Relaxed surfaces of Cd4TaNb3O14 (R-3m)

Miller indices refer to the conventional cell with roughly a = 7.3 Å, c = 18.0 Å. A slab's termination, or an adsorbate's site, needn't be the most stable one. Unless it was free, the lattice is the bulk crystal's, which may come from another functional.

A (10-11) slab (8 Cd, 6 Nb, 28 O and 2 Ta atoms), relaxed in r2SCAN with the first 19 atoms held:
44
Lattice="7.3466 0 0 -3.6733 6.3623 0 0 0 26.8957" pbc="T T F"
Nb 0 2.121 11.54
Ta 3.673 2.121 11.54
Cd -1.837 5.302 11.54
Nb 1.837 5.302 11.54
O 4.09 0.242 11.948
O 6.93 0.241 11.948
O 5.509 2.699 11.948
O 0.417 2.363 13.448
O 3.256 2.362 13.447
O 1.835 4.82 13.448
O -1.837 5.302 13.789
Cd 0 0 14.539
Cd 3.673 0 14.539
Cd -1.837 3.181 14.539
Nb 1.837 3.181 14.539
O 5.511 1.06 15.288
O 1.838 1.542 15.629
O 0.417 4.001 15.631
O 3.257 4 15.629
O 4.325 0.016 7.506
O 5.821 2.609 7.506
O 1.857 3.169 8.16
Cd -0.027 4.257 8.288
Nb 5.342 1.158 8.492
Cd 1.798 1.132 8.727
Cd 3.592 4.239 8.727
O -1.931 5.356 9.252
O 4.019 1.921 9.622
O -0.354 1.71 9.704
O 2.015 5.814 9.704
O 1.862 1.514 11.235
O 0.397 4.013 11.199
O 3.293 3.993 11.235
O -1.824 3.508 17.268
O -0.277 6.188 17.268
Nb 1.88 1.121 17.439
Cd 5.332 1.163 17.419
Nb 3.642 4.174 17.439
O -2.982 5.963 17.62
Ta -0.031 4.259 17.858
O 0.541 2.295 18.027
O 1.956 4.746 18.027
O 3.306 2.333 18.088
O -0.556 4.563 19.486

A (11-20) slab (12 Cd, 9 Nb, 42 O and 3 Ta atoms), relaxed in r2SCAN with the first 26 atoms held:
66
Lattice="7.3466 0 0 0 10.3896 0 0 0 25.9199" pbc="T T F"
Nb 1.837 2.597 11.123
Cd 5.51 2.597 11.123
Cd 1.837 7.792 11.123
Nb 5.51 7.792 11.123
O 0.417 3.895 11.541
O 3.256 3.897 11.541
O 4.09 6.493 11.541
O 6.93 6.494 11.541
Cd 0 0 12.96
Cd 3.673 0 12.96
O 5.509 1.298 12.96
O 1.835 1.889 12.96
O 5.509 4.487 12.96
Nb 0 5.195 12.96
Ta 3.673 5.195 12.96
O 1.838 5.903 12.96
O 5.511 8.501 12.96
O 1.837 9.092 12.96
O 0.417 3.895 14.379
O 3.256 3.897 14.378
O 4.09 6.493 14.378
O 6.93 6.494 14.379
Nb 1.837 2.597 14.797
Cd 5.51 2.597 14.797
Cd 1.837 7.792 14.797
Nb 5.51 7.792 14.797
Nb 5.522 7.849 7.553
O 4.153 8.933 7.683
O 6.904 8.924 7.724
O 0.053 1.285 7.78
O 3.668 1.318 7.793
Cd 5.56 2.343 7.914
O 5.505 6.858 9.065
O 1.862 9.755 9.118
Ta 0.081 0.098 9.194
Nb 3.614 0.146 9.192
O 5.513 3.97 9.349
O 1.837 3.323 9.407
O 5.527 0.503 9.495
Cd 0.149 5.049 9.536
Cd 3.523 5.041 9.529
O 1.838 6.337 9.489
O 4.115 8.906 10.478
O 6.937 8.896 10.478
O 0.431 1.195 10.73
O 3.28 1.221 10.741
O 0.431 1.195 15.19
O 3.28 1.221 15.179
O 4.115 8.906 15.442
O 6.937 8.896 15.442
O 5.527 0.503 16.425
Cd 0.149 5.049 16.384
Cd 3.523 5.041 16.391
O 1.838 6.337 16.431
O 1.837 3.323 16.513
O 5.513 3.97 16.571
Ta 0.081 0.098 16.726
Nb 3.614 0.146 16.728
O 1.862 9.755 16.802
O 5.505 6.858 16.855
Cd 5.56 2.343 18.006
O 0.053 1.285 18.14
O 3.668 1.318 18.126
O 4.153 8.933 18.237
O 6.904 8.924 18.196
Nb 5.522 7.849 18.367

A (10-11) slab (8 Cd, 6 Nb, 28 O and 2 Ta atoms), relaxed in r2SCAN with the first 18 atoms held:
44
Lattice="7.3466 0 0 -3.6733 6.3623 0 0 0 25.3981" pbc="T T F"
Cd 0 0 10.858
Cd 3.673 0 10.858
Cd -1.837 3.181 10.858
Nb 1.837 3.181 10.858
O 5.511 1.06 11.607
O 1.838 1.542 11.948
O 0.417 4.001 11.95
O 3.257 4 11.948
O -1.836 3.663 13.448
O -3.257 6.122 13.449
O -0.417 6.12 13.448
Nb 1.837 1.06 13.857
Cd 5.51 1.06 13.857
Ta 0 4.242 13.857
Nb 3.673 4.242 13.857
O 0.417 2.363 14.266
O 3.257 2.361 14.265
O 1.836 4.82 14.266
O 1.816 1.637 7.101
O 3.164 3.971 7.101
O 0.391 4.016 7.155
O 4.131 0.296 7.508
O 6.859 0.282 7.532
O 5.483 2.637 7.508
Nb 0.048 2.164 7.74
Ta 3.597 2.165 7.722
Nb 1.823 5.239 7.74
Cd -1.799 5.28 7.817
O 0.344 2.333 9.544
O 3.306 2.333 9.53
O 1.825 4.898 9.544
O -1.835 5.301 10.035
O 1.837 0.493 15.605
O -0.48 4.519 15.632
O 4.165 4.525 15.605
O 5.506 1.062 16.031
Cd -0.049 2.101 16.888
Cd 3.717 2.095 16.899
Cd 1.829 5.355 16.888
Nb -1.832 5.299 17.075
O 1.836 3.182 17.167
O -1.85 3.528 17.733
O -3.376 6.19 17.711
O -0.307 6.201 17.733

A (21-31) slab (20 Cd, 15 Nb, 70 O and 5 Ta atoms), relaxed in r2SCAN with the first 44 atoms held:
110
Lattice="7.3466 0 0 3.6732 16.0115 0 0 0 26.6822" pbc="T T F"
O 5.509 3.524 11.161
Ta 3.673 4.214 11.323
Nb 7.347 4.214 11.323
Cd 5.51 12.219 11.323
Nb 9.183 12.219 11.323
O 1.838 4.903 11.486
O 3.256 13.388 12.028
O 7.763 13.387 12.028
O 5.511 7.431 12.082
O 1.837 8.006 12.217
O 3.256 2.625 12.406
O 7.763 2.623 12.406
Nb 1.837 1.264 12.515
Cd 5.51 1.264 12.515
Cd 3.673 9.27 12.515
Cd 7.347 9.27 12.515
O 4.09 15.915 12.624
O 6.93 15.916 12.624
O 5.509 10.533 12.813
O 9.182 11.108 12.948
O 4.09 5.152 13.002
O 6.93 5.153 13.002
O 5.509 13.637 13.544
Cd 1.837 6.32 13.707
Nb 5.51 6.32 13.707
Ta 3.673 14.326 13.707
Nb 7.347 14.326 13.707
O 9.184 15.015 13.869
O 4.09 7.488 14.411
O 6.929 7.489 14.412
O 1.838 1.532 14.465
O 5.511 2.107 14.601
O 3.256 12.737 14.79
O 7.763 12.736 14.79
Cd 3.673 3.371 14.898
Cd 7.347 3.371 14.898
Cd 5.51 11.377 14.898
Nb 9.183 11.377 14.898
O 3.257 10.017 15.007
O 7.764 10.016 15.007
O 1.836 4.634 15.196
O 5.509 5.209 15.332
O 4.09 15.264 15.385
O 6.93 15.265 15.386
O 10.429 14.114 7.21
O 2.144 2.929 7.305
O 5.443 3.894 7.739
O 7.838 11.545 7.71
Cd 5.241 14.321 7.747
O 7.48 14.299 7.679
Nb 8.981 13.207 7.844
Cd 3.538 4.84 7.894
Cd 7.192 5.094 7.931
O 3.087 11.586 7.893
O 5.603 6.901 8.157
O 1.061 0.432 8.281
O 1.754 5.93 8.283
O 5.495 10.213 8.493
O 9.159 9.34 8.633
Nb 1.715 2.117 8.823
Ta 7.403 10.139 8.919
Nb 3.592 10.176 8.916
Cd 5.432 2.278 9.099
O 7.654 3.119 9.607
O 3.259 3.07 9.735
O 9.208 13.369 9.728
Nb 5.46 7.2 9.912
O 3.97 8.485 9.996
O 6.996 8.542 10.008
O 5.46 13.951 10.013
Cd 1.819 7.128 10.084
Cd 7.277 15.228 10.243
Cd 3.756 15.409 10.214
O 4.123 5.755 10.251
O 6.874 5.764 10.329
O 5.469 0.459 10.405
O 7.668 11.14 10.507
O 1.998 0.935 10.621
O 3.328 11.085 10.581
Cd 5.532 0.366 15.922
O 1.773 7.648 15.87
Nb 3.61 8.461 16.109
Ta 7.294 8.461 16.132
Nb 1.932 0.359 16.22
O 5.457 9.064 16.341
O 0.447 1.827 16.89
O 4.992 3.416 16.878
O 9.186 11.71 16.868
O 5.537 12.413 16.88
Cd 1.626 5.749 17.034
O 3.352 1.525 17.1
O 3.914 6.561 17.093
Cd 7.378 13.588 17.148
Cd 3.701 13.686 17.146
Nb 5.361 5.428 17.224
O 6.75 6.728 17.197
O 9.167 14.712 17.272
O 3.064 9.182 17.735
O 7.882 9.26 17.731
O 5.333 15.346 17.69
O 7.36 4.392 18.042
Ta 4.145 2.751 18.416
Nb 9.176 10.686 18.435
Nb 7.657 2.657 18.499
Cd 5.526 11.087 18.635
O 4.284 4.58 18.846
O 2.093 2.685 19.105
O 5.826 2.142 19.165
O 3.412 11.311 19.214
O 7.64 11.382 19.239

A (0001) slab (16 Cd, 12 Nb, 56 O and 4 Ta atoms), relaxed in r2SCAN with the first 38 atoms held:
88
Lattice="7.3466 0 0 0 12.7247 0 0 0 26.8969" pbc="T T F"
Nb 0 2.121 11.539
Cd 3.673 2.121 11.539
Nb 1.837 5.302 11.539
Nb 5.51 5.302 11.539
Cd 0 8.483 11.539
Nb 3.673 8.483 11.539
Nb 1.837 11.664 11.539
Nb 5.51 11.664 11.539
O 1.419 0.819 11.949
O 5.928 0.819 11.949
O 3.673 4.724 11.949
O 2.254 7.181 11.949
O 5.092 7.181 11.949
O 0 11.086 11.949
O 0 2.604 13.448
O 1.418 5.06 13.448
O 5.928 5.06 13.448
O 3.673 8.966 13.448
O 2.255 11.423 13.448
O 5.092 11.423 13.448
O 3.673 2.121 13.788
O 0 8.483 13.788
Cd 1.837 1.06 14.538
Cd 5.51 1.06 14.538
Ta 0 4.242 14.538
Cd 3.673 4.242 14.538
Cd 1.837 7.423 14.538
Cd 5.51 7.423 14.538
Cd 0 10.604 14.538
Ta 3.673 10.604 14.538
O 0 0 15.289
O 3.673 6.362 15.289
O 1.418 3.423 15.628
O 5.928 3.423 15.628
O 0 5.879 15.628
O 2.255 9.785 15.628
O 5.092 9.785 15.628
O 3.673 12.242 15.628
O 3.726 6.414 6.98
O 6.426 0.982 7.316
O 0.02 10.883 7.657
O 0.057 4.172 8.077
O 3.689 10.622 8.089
Cd 5.758 2.857 8.506
Ta 7.195 12.552 8.495
Cd 5.55 9.649 8.554
Cd 1.775 9.75 8.587
Cd 0.002 6.202 8.699
Ta 3.698 6.38 8.728
Cd 3.639 12.651 8.712
Cd 1.758 3.111 8.753
O 3.677 2.099 9.191
O 7.327 8.343 9.234
O 2.201 5.503 9.481
O 5.191 5.528 9.486
O 3.687 8.093 9.486
O 5.775 12.034 9.593
O 1.509 12.077 9.577
O 0.13 1.572 9.66
O 1.456 3.447 11.115
O 5.924 3.45 11.079
O 0.008 5.887 11.114
O 2.244 9.761 11.074
O 5.106 9.772 11.076
O 3.68 12.238 11.169
O 2.081 1.189 16.613
O 1.59 7.585 17.163
O 0.035 10.328 17.234
O 5.156 1.263 17.308
O 3.62 3.854 17.255
Cd 7.025 12.63 17.405
Cd 3.414 6.129 17.455
Nb 0.05 6.264 17.491
Nb 5.439 9.653 17.497
Nb 3.477 0.152 17.586
Nb 1.895 2.895 17.577
O 6.314 7.908 17.728
Nb 5.466 3.175 17.915
O 5.89 5.222 17.908
Nb 1.754 9.497 17.862
O 0.099 2.663 18.041
O 3.782 9 18.007
O 5.091 11.459 18.033
O 1.378 5.051 18.075
O 2.405 11.464 18.104
O 2.836 1.634 18.739
O 1.264 9.137 19.465
O 5.147 3.086 19.585

A (20-25) slab (20 Cd, 15 Nb, 70 O and 5 Ta atoms), relaxed in r2SCAN with the first 39 atoms held:
110
Lattice="7.3466 0 0 -3.6733 16.0115 0 0 0 27.2232" pbc="T T F"
O 3.673 3.945 11.484
O -1.419 11.471 12.026
O 1.419 11.471 12.026
O 0 1.417 12.08
O 3.673 0.843 12.217
O 2.255 6.225 12.406
O 5.092 6.225 12.406
Cd 0 7.584 12.514
Ta 3.673 7.584 12.514
Cd -1.837 15.59 12.514
Cd 1.837 15.59 12.514
O 2.255 8.943 12.623
O 5.092 8.943 12.623
O 3.673 14.325 12.812
O 0 13.751 12.949
O 1.419 3.697 13.002
O 5.928 3.697 13.002
O 3.673 11.224 13.545
Nb 0 2.528 13.706
Cd 3.673 2.528 13.706
Nb -1.837 10.534 13.706
Nb 1.837 10.534 13.706
O 0 9.844 13.868
O 1.419 1.359 14.41
O 5.928 1.359 14.41
O 3.673 7.316 14.463
O 0 6.742 14.601
O -1.418 12.124 14.79
O 1.418 12.124 14.79
Cd 1.837 5.478 14.898
Cd 5.51 5.478 14.898
Ta 0 13.483 14.898
Cd 3.673 13.483 14.898
O -1.418 14.842 15.006
O 1.418 14.842 15.006
O 3.673 4.213 15.195
O 0 3.639 15.332
O 2.254 9.596 15.386
O 5.092 9.596 15.386
O 0 4.815 7.764
Cd 1.797 3.756 8.009
Cd 5.549 3.756 8.009
O 3.673 2.787 8.244
O 2.169 7.738 8.231
O 5.178 7.738 8.231
O 0 1.473 8.289
O 0 14.999 8.279
O 3.673 14.485 8.371
Cd 0 6.751 8.844
Nb 3.673 6.989 8.961
Nb -1.844 14.856 8.985
Nb 1.844 14.856 8.985
O 2.36 5.475 9.635
O 4.986 5.475 9.635
O 0 11.316 9.74
O 1.605 0.222 10.108
O 5.742 0.222 10.108
Ta 0 1.773 10.093
Cd -1.83 9.633 10.082
Cd 1.83 9.633 10.082
O 3.673 10.791 10.134
O 1.43 2.982 10.248
O 5.917 2.982 10.248
O -1.533 13.609 10.228
O 1.533 13.609 10.228
Cd 3.673 1.941 10.285
O 0 8.403 10.443
O 3.673 7.918 10.592
O 0 5.291 11.108
Nb 0 12.385 11.192
Nb 1.852 4.692 11.322
Nb 5.495 4.692 11.322
Cd 3.673 12.467 11.481
O 3.673 1.264 15.979
Cd 0 8.366 16.124
Nb 3.673 8.352 16.116
Nb 1.837 0.465 16.238
Nb 5.51 0.465 16.238
O 3.673 15.788 16.304
O 2.275 7.239 16.89
O 5.072 7.239 16.89
O 3.673 12.413 16.88
O 0 13.034 16.871
O 1.601 4.7 17.025
O 5.745 4.7 17.025
Cd -1.828 11.289 17.145
Cd 1.828 11.289 17.145
Cd 3.673 3.414 17.153
Ta 0 3.522 17.242
O 1.331 2.083 17.273
O 6.016 2.083 17.273
O 0 10.164 17.454
O -1.257 15.52 17.73
O 1.257 15.52 17.73
O 3.673 9.452 17.8
O 0 7.254 18.227
Nb 1.721 6.117 18.426
Nb 5.625 6.117 18.426
Nb 0 14.076 18.429
O 3.673 5.29 18.498
Cd 3.673 13.665 18.724
O 0 4.856 18.923
O -1.563 13.387 19.206
O 1.563 13.387 19.206
Cd 0 9.357 19.54
Ta 3.673 8.923 19.626
O 2.381 7.263 19.707
O 4.965 7.263 19.707
O -2.134 9.823 20.119
O 2.134 9.823 20.119

A (10-17) slab (20 Cd, 15 Nb, 70 O and 5 Ta atoms), relaxed in r2SCAN with the first 44 atoms held:
110
Lattice="7.3466 0 0 -3.6733 16.0115 0 0 0 26.6842" pbc="T T F"
O 0 3.945 11.161
Nb 1.837 4.635 11.324
Nb 5.51 4.635 11.324
Cd 0 12.641 11.324
Ta 3.673 12.641 11.324
O 3.673 5.324 11.488
O -2.255 13.808 12.028
O 2.255 13.808 12.028
O 0 7.852 12.084
O 3.673 8.427 12.217
O 2.254 3.046 12.409
O 5.092 3.046 12.409
Cd 0 1.685 12.516
Nb 3.673 1.685 12.516
Cd -1.837 9.691 12.516
Cd 1.837 9.691 12.516
O 2.254 0.325 12.623
O 5.092 0.325 12.623
O 0 10.956 12.815
O 3.673 11.53 12.948
O 1.418 5.574 13.004
O 5.928 5.574 13.004
O 0 14.058 13.544
Ta 0 6.742 13.708
Cd 3.673 6.742 13.708
Nb -1.837 14.747 13.708
Nb 1.837 14.747 13.708
O 3.673 15.437 13.872
O -1.418 7.909 14.412
O 1.418 7.909 14.412
O 3.673 1.953 14.467
O 0 2.528 14.601
O -2.254 13.158 14.792
O 2.254 13.158 14.792
Cd 1.837 3.792 14.9
Cd 5.51 3.792 14.9
Cd 0 11.798 14.9
Nb 3.673 11.798 14.9
O -2.254 10.437 15.007
O 2.254 10.437 15.007
O 3.673 5.057 15.198
O 0 5.631 15.332
O -1.418 15.687 15.387
O 1.418 15.687 15.387
O -2.15 14.491 7.367
O 2.15 14.491 7.367
O -2.392 11.9 7.749
O 2.392 11.9 7.749
Cd 0 14.441 7.676
O 0 4.323 7.761
Nb 3.673 13.522 7.79
Cd 1.756 5.473 8.035
Cd 5.591 5.473 8.035
O 3.673 6.36 8.245
O 0 7.314 8.182
O 2.187 1.379 8.32
O 5.16 1.379 8.32
O 0 10.643 8.504
O 3.673 9.719 8.688
Cd 0 2.473 8.857
Nb -1.906 10.548 8.937
Nb 1.906 10.548 8.937
Ta 3.673 2.262 9.029
O 2.364 3.704 9.674
O 4.982 3.704 9.674
O 3.673 13.768 9.678
O 0 14.395 9.923
Nb 0 7.625 9.958
O -1.498 8.966 10.041
O 1.498 8.966 10.041
Cd 3.673 7.486 10.129
Cd -1.853 15.7 10.053
Cd 1.853 15.7 10.053
O -1.389 6.241 10.32
O 1.389 6.241 10.32
O 0 0.815 10.483
O -2.173 11.563 10.535
O 2.173 11.563 10.535
O 3.673 1.256 10.607
O 3.673 8.067 15.897
Cd 0 0.755 15.964
Nb -1.847 8.888 16.129
Nb 1.847 8.888 16.129
Ta 3.673 0.692 16.212
O 0 9.445 16.346
O 3.673 12.146 16.862
O 0 12.788 16.87
Cd 3.673 6.136 16.995
O 2.189 1.932 17.07
O 5.158 1.932 17.07
O 1.876 4.554 17.17
O 5.471 4.554 17.17
Cd -1.823 14.025 17.197
Cd 1.823 14.025 17.197
Nb 0 5.945 17.25
O -1.42 7.148 17.284
O 1.42 7.148 17.284
O 3.673 15.077 17.263
O 2.419 9.7 17.721
O 4.927 9.7 17.721
O 0 15.605 17.673
Nb 1.767 3.18 18.345
Nb 5.58 3.18 18.345
Ta 3.673 11.138 18.424
O 0 2.324 18.724
Cd 0 11.559 18.696
O 0 4.754 18.779
O 3.673 3.254 19.052
O -2.112 11.827 19.227
O 2.112 11.827 19.227
